Relaxed crystal structures

GdZr6TaO16 (I-4m2), relaxed in r2SCAN:
{"group": "I-4m2", "cell": {"a": 7.235, "c": 10.502}, "sites": [["Gd", "2a", 0, 0, 0], ["Ta", "2b", 0, 0, 0.5], ["Zr", "4f", 0, 0.5, 0.9987], ["Zr", "8h", 0.2469, 0.7469, 0.25], ["O", "8i", 0.258, 0, 0.1541], ["O", "8i", 0.2463, 0, 0.4124], ["O", "8i", 0.2156, 0, 0.6511], ["O", "8i", 0.2732, 0, 0.8882]]}

GdPaZr6O16 (I-4m2), relaxed in r2SCAN:
{"group": "I-4m2", "cell": {"a": 7.331, "c": 10.573}, "sites": [["Gd", "2a", 0, 0, 0], ["Pa", "2b", 0, 0, 0.5], ["Zr", "4f", 0, 0.5, 1.0025], ["Zr", "8h", 0.2505, 0.7505, 0.25], ["O", "8i", 0.2424, 0, 0.1544], ["O", "8i", 0.2642, 0, 0.3975], ["O", "8i", 0.2278, 0, 0.6489], ["O", "8i", 0.2747, 0, 0.8888]]}

GdZr7O15F (Cm), relaxed in r2SCAN:
{"group": "Im", "cell": {"a": 7.347, "b": 7.238, "c": 10.619, "beta": 93.54}, "sites": [["Gd", "2a", -0.0038, 0, 0.0089], ["Zr", "2a", 0.0035, 0, 0.5068], ["Zr", "2a", 0.5244, 0, -0.0017], ["Zr", "2a", 0.5138, 0, 0.4934], ["Zr", "4b", 0.2301, 0.2555, 0.2533], ["Zr", "4b", 0.7351, 0.242, 0.2493], ["O", "2a", 0.2358, 0, 0.1674], ["O", "2a", 0.7515, 0, 0.1458], ["O", "4b", -0.0016, 0.253, 0.8473], ["O", "2a", 0.2471, 0, 0.4184], ["O", "2a", 0.7498, 0, 0.3965], ["O", "4b", 0.0038, 0.2608, 0.5949], ["O", "2a", 0.2074, 0, 0.6754], ["O", "2a", 0.771, 0, 0.6487], ["O", "4b", -0.0095, 0.2487, 0.3506], ["F", "2a", 0.2602, 0, 0.9102], ["O", "2a", 0.7346, 0, 0.8887], ["O", "4b", -0.0067, 0.2768, 0.1096]]}

GdBiZr6O16 (I-4m2), relaxed in r2SCAN:
{"group": "I-4m2", "cell": {"a": 7.292, "c": 10.582}, "sites": [["Gd", "2a", 0, 0, 0], ["Bi", "2b", 0, 0, 0.5], ["Zr", "4f", 0, 0.5, 0.0029], ["Zr", "8h", 0.2487, 0.7487, 0.25], ["O", "8i", 0.2545, 0, 0.155], ["O", "8i", 0.2549, 0, 0.4039], ["O", "8i", 0.2288, 0, 0.6514], ["O", "8i", 0.2709, 0, 0.89]]}

GdPaZr4O12 (C2/m), relaxed in r2SCAN:
{"group": "C2/m", "cell": {"a": 6.374, "b": 11.01, "c": 6.364, "beta": 109.32}, "sites": [["Gd", "2a", 0, 0, 0], ["Pa", "2d", 0, 0.5, 0.5], ["Zr", "4g", 0, 0.3276, 0], ["Zr", "4h", 0, 0.1676, 0.5], ["O", "4i", 0.1275, 0, 0.3902], ["O", "4i", 0.3907, 0, 0.1294], ["O", "8j", 0.1276, 0.3288, 0.377], ["O", "8j", 0.3702, 0.326, 0.1332]]}

EuZr6WO16 (I-4m2), relaxed in r2SCAN:
{"group": "I-4m2", "cell": {"a": 7.251, "c": 10.437}, "sites": [["Eu", "2a", 0, 0, 0], ["W", "2b", 0, 0, 0.5], ["Zr", "4f", 0, 0.5, 0.998], ["Zr", "8h", 0.2477, 0.7477, 0.25], ["O", "8i", 0.2597, 0, 0.1534], ["O", "8i", 0.2478, 0, 0.413], ["O", "8i", 0.2004, 0, 0.6483], ["O", "8i", 0.2825, 0, 0.8805]]}

GdZr6WO16 (I-4m2), relaxed in r2SCAN:
{"group": "I-4m2", "cell": {"a": 7.247, "c": 10.33}, "sites": [["Gd", "2a", 0, 0, 0], ["W", "2b", 0, 0, 0.5], ["Zr", "4f", 0, 0.5, 0.9968], ["Zr", "8h", 0.2493, 0.7493, 0.25], ["O", "8i", 0.2484, 0, 0.1484], ["O", "8i", 0.2553, 0, 0.4033], ["O", "8i", 0.2014, 0, 0.6437], ["O", "8i", 0.281, 0, 0.8801]]}

GdZr6WO16 (I422), relaxed in r2SCAN:
{"group": "I422", "cell": {"a": 7.302, "c": 10.207}, "sites": [["Gd", "2a", 0, 0, 0], ["Zr", "4c", 0, 0.5, 0], ["Zr", "8j", 0.2471, 0.7471, 0.25], ["W", "2b", 0, 0, 0.5], ["O", "16k", 0.0269, 0.267, 0.1323], ["O", "16k", 0.0461, 0.2364, 0.6108]]}

GdZr6WO16 (I422), relaxed in HSEsol:
{"group": "I422", "cell": {"a": 7.221, "c": 10.107}, "sites": [["Gd", "2a", 0, 0, 0], ["Zr", "4c", 0, 0.5, 0], ["Zr", "8j", 0.2469, 0.7469, 0.25], ["W", "2b", 0, 0, 0.5], ["O", "16k", 0.0253, 0.2669, 0.1325], ["O", "16k", 0.0436, 0.2366, 0.6114]]}

GdZr6ReO16 (I422), relaxed in r2SCAN:
{"group": "I422", "cell": {"a": 7.269, "c": 10.207}, "sites": [["Gd", "2a", 0, 0, 0], ["Zr", "4c", 0, 0.5, 0], ["Zr", "8j", 0.2477, 0.7477, 0.25], ["Re", "2b", 0, 0, 0.5], ["O", "16k", 0.0236, 0.2666, 0.1321], ["O", "16k", 0.0364, 0.2362, 0.6136]]}

GdZr6MoO16 (I422), relaxed in r2SCAN:
{"group": "I422", "cell": {"a": 7.296, "c": 10.209}, "sites": [["Gd", "2a", 0, 0, 0], ["Zr", "4c", 0, 0.5, 0], ["Zr", "8j", 0.2475, 0.7475, 0.25], ["Mo", "2b", 0, 0, 0.5], ["O", "16k", 0.0264, 0.2669, 0.1321], ["O", "16k", 0.0449, 0.2367, 0.6115]]}

GdZr6MoO16 (C2), relaxed in r2SCAN:
{"group": "I2", "cell": {"a": 7.249, "b": 10.481, "c": 7.269, "beta": 89.65}, "sites": [["Gd", "2a", 0, -0.0019, 0], ["Zr", "2a", 0, 0.4931, 0], ["Mo", "2b", 0, 0.0045, 0.5], ["Zr", "2b", 0, 0.4944, 0.5], ["Zr", "4c", 0.2499, 0.2469, 0.247], ["Zr", "4c", 0.2488, 0.2498, 0.7574], ["O", "4c", 0.9926, 0.1483, 0.2481], ["O", "4c", 0.2387, 0.8423, -0.0026], ["O", "4c", 0.0037, 0.3987, 0.2609], ["O", "4c", 0.2726, 0.5861, 0.0196], ["O", "4c", -0.0065, 0.6512, 0.209], ["O", "4c", 0.2127, 0.3457, -0.0017], ["O", "4c", 0.0085, 0.8937, 0.2915], ["O", "4c", 0.2771, 0.11, 0.0077]]}
